Relaxed surfaces of AgCuPtPdNa2 (P21/m)

Miller indices refer to the conventional cell with roughly a = 5.1 Å, b = 8.9 Å, c = 5.2 Å, beta = 116.8°. A slab's termination, or an adsorbate's site, needn't be the most stable one. Unless it was free, the lattice is the bulk crystal's, which may come from another functional.

A (010) slab with H added as an adsorbate (4 Ag, 4 Cu, 1 H, 8 Na, 4 Pd and 4 Pt atoms), relaxed in RPBE with the first 15 atoms held:
25
Lattice="5.3408 0 0 -0.492 9.3671 0 0 0 23.9643" pbc="T T F"
Ag -0.469 9.355 6.097
Na 2.223 7.658 6.814
Na 5.155 3.183 6.909
Cu 1.283 0.785 8.343
Pd 3.903 0.789 8.317
Pt 4.905 7.724 8.353
Pd 1.001 5.438 8.544
Cu 3.688 5.44 8.522
Pt 2.484 3.093 8.561
Na 2.233 7.791 10.109
Na 5.157 3.091 10.182
Ag 4.841 9.351 10.625
Ag 2.432 4.699 10.839
Na 2.609 1.592 11.282
Na -0.301 6.259 11.355
Pt -0.073 1.608 12.869
Cu 3.582 8.646 12.958
Pd 0.903 8.661 12.986
Cu 1.139 3.904 13.121
Pd 3.844 3.897 13.15
Pt 2.399 6.285 13.158
H 2.139 7.771 13.986
Na 2.59 1.548 14.578
Na -0.27 6.325 14.681
Ag 2.401 4.633 15.422

A (010) slab with H added as an adsorbate (4 Ag, 4 Cu, 1 H, 8 Na, 4 Pd and 4 Pt atoms), relaxed in RPBE with the first 15 atoms held:
25
Lattice="5.3408 0 0 -0.492 9.3671 0 0 0 23.9643" pbc="T T F"
Ag -0.469 9.355 6.097
Na 2.223 7.658 6.814
Na 5.155 3.183 6.909
Cu 1.283 0.785 8.343
Pd 3.903 0.789 8.317
Pt 4.905 7.724 8.353
Pd 1.001 5.438 8.544
Cu 3.688 5.44 8.522
Pt 2.484 3.093 8.561
Na 2.233 7.791 10.109
Na 5.157 3.091 10.182
Ag 4.841 9.351 10.625
Ag 2.432 4.699 10.839
Na 2.609 1.592 11.282
Na -0.301 6.259 11.355
Pt -0.031 1.549 12.948
Pd 0.942 8.603 12.883
Cu 3.585 8.593 12.919
Pt 2.364 6.318 13.121
Cu 1.154 3.94 13.162
Pd 3.834 3.951 13.182
H 5.084 2.895 13.98
Na 2.636 1.496 14.561
Na -0.297 6.45 14.689
Ag 2.393 4.774 15.442

A (010) slab with H added as an adsorbate (4 Ag, 4 Cu, 1 H, 8 Na, 4 Pd and 4 Pt atoms), relaxed in RPBE with the first 15 atoms held:
25
Lattice="5.3408 0 0 -0.492 9.3671 0 0 0 23.9643" pbc="T T F"
Ag -0.469 9.355 6.097
Na 2.223 7.658 6.814
Na 5.155 3.183 6.909
Cu 1.283 0.785 8.343
Pd 3.903 0.789 8.317
Pt 4.905 7.724 8.353
Pd 1.001 5.438 8.544
Cu 3.688 5.44 8.522
Pt 2.484 3.093 8.561
Na 2.233 7.791 10.109
Na 5.157 3.091 10.182
Ag 4.841 9.351 10.625
Ag 2.432 4.699 10.839
Na 2.609 1.592 11.282
Na -0.301 6.259 11.355
Pt -0.055 1.581 12.918
Cu 1.153 3.887 13.045
Pd 3.879 3.893 13.039
Pd 0.942 8.617 12.965
Cu 3.588 8.62 13
Pt 2.378 6.312 13.103
Na 2.587 1.617 14.745
Na -0.276 6.324 14.698
Ag 2.409 4.643 15.304
H 2.328 3.784 16.73

A (010) slab with OH added as an adsorbate (4 Ag, 4 Cu, 1 H, 8 Na, 1 O, 4 Pd and 4 Pt atoms), relaxed in RPBE with the first 15 atoms held:
26
Lattice="5.3408 0 0 -0.492 9.3671 0 0 0 23.9643" pbc="T T F"
Ag -0.469 9.355 6.097
Na 2.223 7.658 6.814
Na 5.155 3.183 6.909
Cu 1.283 0.785 8.343
Pd 3.903 0.789 8.317
Pt 4.905 7.724 8.353
Pd 1.001 5.438 8.544
Cu 3.688 5.44 8.522
Pt 2.484 3.093 8.561
Na 2.233 7.791 10.109
Na 5.157 3.091 10.182
Ag 4.841 9.351 10.625
Ag 2.432 4.699 10.839
Na 2.609 1.592 11.282
Na -0.301 6.259 11.355
Pt -0.047 1.562 12.914
Cu 1.16 3.864 13.036
Pd 3.897 3.867 13.01
Pd 0.946 8.605 12.952
Cu 3.59 8.604 12.984
Pt 2.376 6.305 13.133
Na -0.284 6.327 14.664
Na 2.616 1.503 14.937
Ag 2.415 4.598 15.268
O 2.521 2.985 16.669
H 1.833 3.085 17.345

A (010) slab with OH added as an adsorbate (4 Ag, 4 Cu, 1 H, 8 Na, 1 O, 4 Pd and 4 Pt atoms), relaxed in RPBE with the first 15 atoms held:
26
Lattice="5.3408 0 0 -0.492 9.3671 0 0 0 23.9643" pbc="T T F"
Ag -0.469 9.355 6.097
Na 2.223 7.658 6.814
Na 5.155 3.183 6.909
Cu 1.283 0.785 8.343
Pd 3.903 0.789 8.317
Pt 4.905 7.724 8.353
Pd 1.001 5.438 8.544
Cu 3.688 5.44 8.522
Pt 2.484 3.093 8.561
Na 2.233 7.791 10.109
Na 5.157 3.091 10.182
Ag 4.841 9.351 10.625
Ag 2.432 4.699 10.839
Na 2.609 1.592 11.282
Na -0.301 6.259 11.355
Pt 0.046 1.655 12.838
Pd 1.026 8.65 12.809
Cu 1.162 3.931 13.123
Pt 2.331 6.311 13.069
Cu 3.709 8.665 13.143
Pd 3.889 3.911 13.161
Na 2.944 1.356 14.794
Na -0.346 6.681 14.832
O 3.503 8.596 15.188
Ag 2.396 4.708 15.348
H 2.729 8.013 15.303

A (010) slab (4 Ag, 4 Cu, 8 Na, 4 Pd and 4 Pt atoms), relaxed in RPBE with the first 15 atoms held:
24
Lattice="5.3408 0 0 -0.492 9.3671 0 0 0 23.9643" pbc="T T F"
Ag -0.469 9.355 6.097
Na 2.223 7.658 6.814
Na 5.155 3.183 6.909
Cu 1.283 0.785 8.343
Pd 3.903 0.789 8.317
Pt 4.905 7.724 8.353
Pd 1.001 5.438 8.544
Cu 3.688 5.44 8.522
Pt 2.484 3.093 8.561
Na 2.233 7.791 10.109
Na 5.157 3.091 10.182
Ag 4.841 9.351 10.625
Ag 2.432 4.699 10.839
Na 2.609 1.592 11.282
Na -0.301 6.259 11.355
Pt -0.059 1.586 12.912
Pd 0.935 8.61 12.919
Cu 3.588 8.607 12.95
Cu 1.144 3.896 13.118
Pd 3.864 3.892 13.139
Pt 2.371 6.321 13.109
Na 2.609 1.499 14.56
Na -0.286 6.389 14.651
Ag 2.405 4.692 15.368
